Relaxed surfaces of Pt3MgIn5Te (Fmm2)

Miller indices refer to the conventional cell with roughly a = 13.4 Å, b = 13.3 Å, c = 9.4 Å. A slab's termination, or an adsorbate's site, needn't be the most stable one. Unless it was free, the lattice is the bulk crystal's, which may come from another functional.

A (111) slab (20 In, 4 Mg, 12 Pt and 4 Te atoms), relaxed in PBEsol with the first 14 atoms held:
40
Lattice="8.1616 0 0 -2.8125 7.7313 0 0 0 27.7373" pbc="T T F"
In -0.639 2.452 12.139
In 0.296 7.703 12.104
Pt 2.13 2.61 12.216
Pt 3.837 4.971 12.154
Te -1.573 5.148 12.213
In 3.07 7.642 12.209
Mg 4.405 2.807 13.881
In 1.687 4.765 13.857
Te 1.239 1.146 14.376
Pt 6.649 1.285 14.5
Pt -0.572 6.32 14.489
In 4.699 6.336 14.461
In 1.687 7.641 15.525
In -1.052 3.768 15.575
Te 3.742 4.96 7.352
Mg -0.946 6.867 7.415
In 2.002 2.445 7.504
Pt 1.172 5.095 8.048
Pt 4.696 2.62 8.12
In -0.99 3.641 8.662
In 1.636 7.693 8.706
In 4.653 6.37 9.804
Pt 6.506 1.286 9.895
Pt -0.632 6.243 9.921
In 1.119 1.14 10.004
Mg 1.625 4.753 10.59
In 4.341 2.766 10.686
Pt 1.178 5.106 16.527
Pt 4.959 2.368 16.633
In 2.212 2.586 16.646
In 3.951 4.957 16.734
Mg 7.231 0.871 17.147
In -0.912 6.56 17.377
Pt 1.286 1.093 18.66
Pt 4.935 6.485 18.737
Te 4.022 1.244 18.982
In 5.798 3.891 18.967
In 2.28 6.137 18.997
In 0.62 3.705 19.056
In 7.29 0.9 20.358

A (111) slab (20 In, 4 Mg, 12 Pt and 4 Te atoms), relaxed in PBEsol with the first 16 atoms held:
40
Lattice="8.1616 0 0 -2.8125 7.7313 0 0 0 26.1198" pbc="T T F"
Mg 7.217 0.861 10.549
In -1.052 6.645 10.556
In 5.921 3.811 12.128
Pt 1.3 1.079 12.177
Te 4.052 1.256 12.237
In 0.534 3.751 12.233
In 2.173 6.292 12.163
Pt 4.942 6.45 12.239
In 7.312 0.873 13.881
Mg -0.944 6.647 13.904
Te 4.052 4.986 14.4
In 2.163 2.444 14.485
Pt 5.053 2.428 14.513
Pt 1.3 5.125 14.524
In -0.85 3.749 15.549
In 1.76 7.608 15.598
In 1.773 4.886 7.16
Te 1.188 1.057 7.292
Mg 4.279 3.067 7.475
In 4.786 6.297 7.58
Pt 6.782 1.183 8.035
Pt -0.613 6.367 7.953
In -1.064 3.79 8.736
In 1.707 7.626 8.724
In 2.055 2.436 9.828
Pt 4.951 2.37 9.914
Pt 1.14 5.107 9.903
In 3.914 4.985 10.068
Pt 6.811 1.205 16.57
Pt -0.403 6.227 16.627
In 5.036 6.425 16.648
In 1.421 1.08 16.752
In 4.7 2.666 17.341
Mg 1.796 4.814 17.327
Pt 4.124 4.901 18.628
Pt 2.413 2.653 18.696
In 3.163 0.06 19.032
In -0.245 2.343 18.968
Te -1.357 5.175 19.014
In 3.292 7.458 18.986

A (011) slab (30 In, 6 Mg, 18 Pt and 6 Te atoms), relaxed in PBEsol with the first 20 atoms held:
60
Lattice="8.1616 0 0 0 13.376 0 0 0 24.9996" pbc="T T F"
In 4.297 5.025 11.049
In 4.297 8.351 11.049
Pt 6.506 6.688 11.214
Te 6.588 2.156 11.327
Te 6.588 11.22 11.327
Pt 3.837 2.338 11.365
Pt 3.837 11.038 11.365
In 1.14 6.688 11.472
Pt 2.13 4.35 12.603
In 7.522 4.525 12.616
In 7.522 8.851 12.616
Pt 2.13 9.026 12.603
In 4.699 0 12.676
Pt 7.589 0 12.708
In 1.687 1.663 12.942
In 1.687 11.713 12.942
In 3.108 6.688 13.83
Mg 4.405 3.344 13.944
Mg 4.405 10.032 13.944
In 5.883 6.688 13.951
Te 3.694 4.742 7.244
Te 3.694 8.634 7.244
In 1.556 1.609 7.337
In 1.556 11.767 7.337
Pt 3.702 0 7.585
In 6.439 0 7.705
Pt 1.189 4.225 7.883
Pt 1.189 9.151 7.883
In 4.663 2.372 8.614
In 4.663 11.004 8.614
In 1.772 6.688 8.693
Pt 7.505 2.331 8.81
Pt 7.505 11.045 8.81
In 6.969 5.048 8.898
Pt 4.691 6.688 8.879
In 6.969 8.328 8.898
In 0.32 0 10.001
In 3.138 0 10.16
Mg 1.578 3.291 10.209
Mg 1.578 10.085 10.209
In 7.071 1.618 14.863
In 7.071 11.758 14.863
Pt 1.127 0 15.094
Pt 6.637 4.336 15.25
Pt 6.637 9.04 15.25
In 3.81 0 15.322
Te 1.227 4.469 15.324
Te 1.227 8.907 15.324
Pt 4.889 2.327 16.419
Pt 2.326 6.688 16.377
Pt 4.889 11.049 16.419
In 4.383 4.992 16.743
In 4.383 8.384 16.743
In 7.515 6.688 16.835
In 2.226 2.114 16.86
In 2.226 11.262 16.86
Mg 7.265 2.923 17.521
Mg 7.265 10.453 17.521
In 5.645 0 17.657
In 0.394 0 17.851

A (001) slab (30 In, 6 Mg, 18 Pt and 6 Te atoms), relaxed in PBEsol with the first 20 atoms held:
60
Lattice="9.4014 0 0 -0.1141 9.4007 0 0 0 27.2831" pbc="T T F"
Pt 4.644 4.7 11.961
Te 7.868 1.515 12.102
In 1.631 1.651 12.085
In 7.656 7.749 12.085
Te 1.419 7.886 12.102
Mg 4.701 0 12.938
Mg -0.057 4.7 12.938
In 6.183 3.18 13.693
In 3.105 6.221 13.693
Pt 0 0 13.807
In 3.16 3.198 13.811
In 6.128 6.202 13.811
In 2.372 0.035 15.322
Pt 4.726 1.457 15.308
In 0.006 2.372 15.322
Pt 1.399 4.744 15.308
Pt 7.888 4.657 15.308
In 9.281 7.029 15.322
Pt 4.561 7.944 15.308
In 6.916 9.366 15.322
Te 5.143 2.71 7.115
Te 4.145 6.691 7.115
In 2.541 4.001 7.233
In 6.746 5.4 7.233
Pt 0 0 7.695
Mg 4.701 0 8.279
Mg -0.057 4.7 8.279
In 7.693 1.695 8.842
In 1.595 7.705 8.842
In 1.61 1.601 8.983
In 7.677 7.8 8.983
Pt 4.644 4.7 9.054
In 4.648 2.337 10.541
In 2.275 4.653 10.504
In 7.012 4.748 10.504
In 4.64 7.064 10.541
Pt 6.163 0.029 10.553
Pt 9.308 3.239 10.578
Pt -0.02 6.161 10.578
Pt 3.125 9.372 10.553
Pt 0 0 16.752
In 2.975 3.013 16.919
Te 6.188 3.173 16.944
Te 3.1 6.227 16.944
In 6.312 6.388 16.919
Mg 4.701 0 17.598
Mg -0.057 4.7 17.598
In 7.898 1.484 18.642
In 1.39 7.916 18.642
Pt 4.644 4.7 18.682
In 1.445 1.466 18.821
In 7.843 7.934 18.821
Pt 6.041 0.054 19.806
Pt 9.299 3.36 19.807
Pt -0.012 6.041 19.807
Pt 3.246 9.346 19.806
In 4.596 2.335 20.062
In 2.279 4.616 20.063
In 7.008 4.785 20.063
In 4.691 7.066 20.062

A (131) slab (30 In, 6 Mg, 18 Pt and 6 Te atoms), relaxed in PBEsol with the first 24 atoms held:
60
Lattice="8.227 0 0 0.1434 13.4232 0 0 0 25.8005" pbc="T T F"
In 1.311 3.192 11.026
In 1.398 9.856 10.962
Te 2.872 13.217 11.004
In 8.247 13.292 10.962
In 4.101 8.17 11.915
Mg 4.066 4.82 11.957
In 6.276 1.921 12.227
Pt 6.293 6.543 12.194
Te 6.377 11.031 12.24
Pt 3.503 2.115 12.276
Pt 3.631 10.917 12.305
In 0.839 6.485 12.386
In 7.281 4.213 13.429
Pt 1.868 4.173 13.535
Pt 1.916 8.833 13.483
In 7.376 8.704 13.556
Pt 7.449 13.167 13.616
In 4.635 13.279 13.636
Mg 1.276 1.43 13.874
In 1.398 11.521 13.907
In 4.044 3.075 14.796
Te 5.519 6.436 14.839
In 2.666 6.511 14.796
In 4.101 9.835 14.86
In 6.663 9.733 7.236
Te 7.959 6.583 7.556
Te 3.553 4.595 8.143
In 1.377 1.567 8.159
In 3.592 8.54 8.203
Mg 1.602 11.514 8.296
In 6.405 13.319 8.493
Pt 3.657 13.365 8.538
Pt 0.819 8.843 8.552
Pt 0.924 4.311 8.662
In 4.628 10.95 9.473
In 4.577 2.28 9.604
Pt 7.367 2.175 9.671
Pt 7.457 10.962 9.676
In 1.834 6.628 9.803
Pt 4.542 6.422 9.854
In 6.762 4.834 9.956
Mg 6.798 8.131 10.013
Mg 6.827 11.505 15.685
In 6.828 1.392 15.983
Pt 6.259 4.111 16.035
Pt 0.857 13.16 16.004
Pt 6.276 8.763 16.122
Te 0.738 4.175 16.197
In 0.832 8.631 16.154
In 3.597 13.071 16.175
Pt 4.504 2.046 17.221
Pt 1.924 6.388 17.289
Pt 4.665 10.827 17.31
In 1.853 1.733 17.457
Mg 3.869 8.213 17.586
In 1.867 11.069 17.57
In 4.039 4.712 17.704
In 7.23 6.49 17.665
In 7.162 10.264 18.42
In 5.53 13.212 18.451

A (010) slab (20 In, 4 Mg, 12 Pt and 4 Te atoms), relaxed in PBEsol with the first 16 atoms held:
40
Lattice="8.227 0 0 -2.6467 7.7896 0 0 0 25.8632" pbc="T T F"
Mg 6.856 3.828 10.474
Mg 1.419 7.723 10.474
Pt 4.659 2.488 11.528
In 1.844 2.575 11.456
Pt 0.857 5.211 11.528
In 3.629 5.066 11.666
In 6.834 0.911 12.086
In -1.336 6.764 12.086
Pt 0.841 1.174 13.777
Te 3.587 1.306 13.777
Te 0.082 3.816 13.777
In 5.457 3.902 13.777
In 1.939 6.422 13.777
Pt 4.707 6.57 13.777
In 6.834 0.911 15.469
In -1.336 6.764 15.469
Te 6.305 5.347 7.052
Te 3.034 7.69 7.052
In 2.735 0.191 7.236
In -0.698 2.651 7.236
Pt 1.969 2.748 7.472
Pt 3.669 5.122 7.503
In 4.254 2.879 8.814
In 1.357 4.954 8.814
In 0.816 1.14 9.352
Pt 6.287 1.262 9.385
Pt -0.827 6.359 9.385
In 4.669 6.518 9.569
Pt 4.644 2.489 15.989
In 3.657 5.105 15.97
Pt 0.863 5.198 15.989
In 1.797 2.508 16.248
Mg 6.884 3.815 17.215
Mg 1.398 7.745 17.215
Pt 6.281 1.283 18.014
Pt -0.806 6.36 18.014
In 4.648 6.489 18.363
In 0.755 1.054 18.573
In 4.154 2.967 18.703
In 1.473 4.887 18.703

A (101) slab (30 In, 6 Mg, 18 Pt and 6 Te atoms), relaxed in PBEsol with the first 20 atoms held:
60
Lattice="8.227 0 0 0 13.2146 0 0 0 25.1208" pbc="T T F"
Mg 3.922 3.304 11.139
In 2.523 6.607 11.065
Mg 3.922 9.911 11.139
Te 5.376 6.607 11.151
In 1.167 1.691 12.098
In 1.167 11.523 12.098
Pt 7.21 0 12.292
In 4.443 0 12.44
In 7.138 4.286 12.393
In 7.138 8.929 12.393
Pt 1.725 4.358 12.48
Pt 1.725 8.857 12.48
Pt 3.36 2.249 13.651
Te 0.653 6.607 13.662
Pt 3.36 10.965 13.651
In 6.132 2.111 13.796
Pt 6.135 6.607 13.793
In 6.132 11.103 13.796
In 3.901 4.916 14.056
In 3.901 8.299 14.056
Te 0.181 0 7.247
In 5.18 0 7.202
Mg 6.883 2.866 7.623
Mg 6.883 10.349 7.623
In 1.818 2.318 8.192
In 1.818 10.897 8.192
In 3.867 4.887 8.253
In 3.867 8.328 8.253
In 7.223 6.607 8.381
Pt 1.82 6.607 8.546
Pt 4.488 2.234 8.678
Pt 4.488 10.98 8.678
Te 3.377 0 9.82
Pt 6.144 4.347 9.773
In 0.691 4.441 9.806
In 0.691 8.773 9.806
Pt 6.144 8.868 9.773
Pt 0.667 0 9.932
In 6.651 1.675 10.273
In 6.651 11.54 10.273
Te 2.607 0 14.923
In 7.971 0 14.939
Mg 1.023 3.224 14.868
Mg 1.023 9.991 14.868
Pt 4.515 6.607 16.054
In 6.429 4.758 16.233
In 6.429 8.457 16.233
Pt 7.129 2.091 16.39
In 4.369 2.368 16.418
In 4.369 10.847 16.418
Pt 7.129 11.123 16.39
In 0.574 6.607 16.983
Pt 0.585 4.06 17.251
In 3.083 4.83 17.342
In 3.083 8.385 17.342
Pt 0.585 9.154 17.251
Pt 3.442 0 17.454
Te 6.082 0 17.744
In 1.327 1.602 17.793
In 1.327 11.613 17.793

A (311) slab (30 In, 6 Mg, 18 Pt and 6 Te atoms), relaxed in PBEsol with the first 24 atoms held:
60
Lattice="8.1616 0 0 -0.2759 13.4212 0 0 0 25.9973" pbc="T T F"
In 5.645 0.011 11.036
In 6.833 3.251 11.091
In 6.76 10.011 11.084
In -0.018 13.328 11.096
Mg 4.129 4.942 12.059
In 4.021 8.29 12.074
In 1.897 2.142 12.306
Pt 1.854 6.606 12.262
In 7.246 6.682 12.421
Pt 4.501 11.042 12.409
In 1.611 11.07 12.394
Pt 4.666 2.241 12.451
Pt 6.373 4.316 13.578
Pt 6.23 8.975 13.598
Te 3.5 13.314 13.59
Te 0.963 4.44 13.718
In 0.864 8.751 13.726
Pt 0.748 13.372 13.767
Mg 6.941 1.579 13.992
In 6.76 11.668 13.967
In 4.223 3.286 14.95
In 2.832 6.707 14.901
In 5.607 6.602 14.962
In 4.021 9.947 14.957
In 0.02 6.581 7.325
In 1.486 9.528 7.409
In 6.734 1.691 8.183
In 4.466 8.727 8.178
In 1.817 0.005 8.396
In 4.591 4.558 8.355
Mg 6.584 11.619 8.369
Pt 7.223 8.921 8.644
Pt 4.449 13.372 8.585
Pt 7.312 4.356 8.693
Pt 0.753 11.003 9.723
Te 3.474 11.183 9.742
In 3.605 2.171 9.761
Pt 0.835 2.271 9.766
In 1.575 4.923 9.848
Te 6.295 6.658 9.776
Pt 3.612 6.67 9.937
Mg 1.304 8.249 10.215
Mg 1.324 11.619 15.808
Pt 7.209 13.233 16.135
In 1.32 1.645 16.153
Pt 2.033 4.389 16.249
In 4.474 13.322 16.241
Pt 1.87 8.875 16.322
In 7.221 9 16.283
In 7.372 4.268 16.369
Pt 3.697 2.197 17.32
Pt 3.543 11.045 17.338
Pt 6.42 6.628 17.448
In 6.387 1.879 17.63
Te 0.969 6.602 17.589
Mg 4.298 8.306 17.58
In 4.353 4.878 17.752
Te 6.306 11.331 17.856
In 2.494 13.372 18.529
In 1.219 10.327 18.66
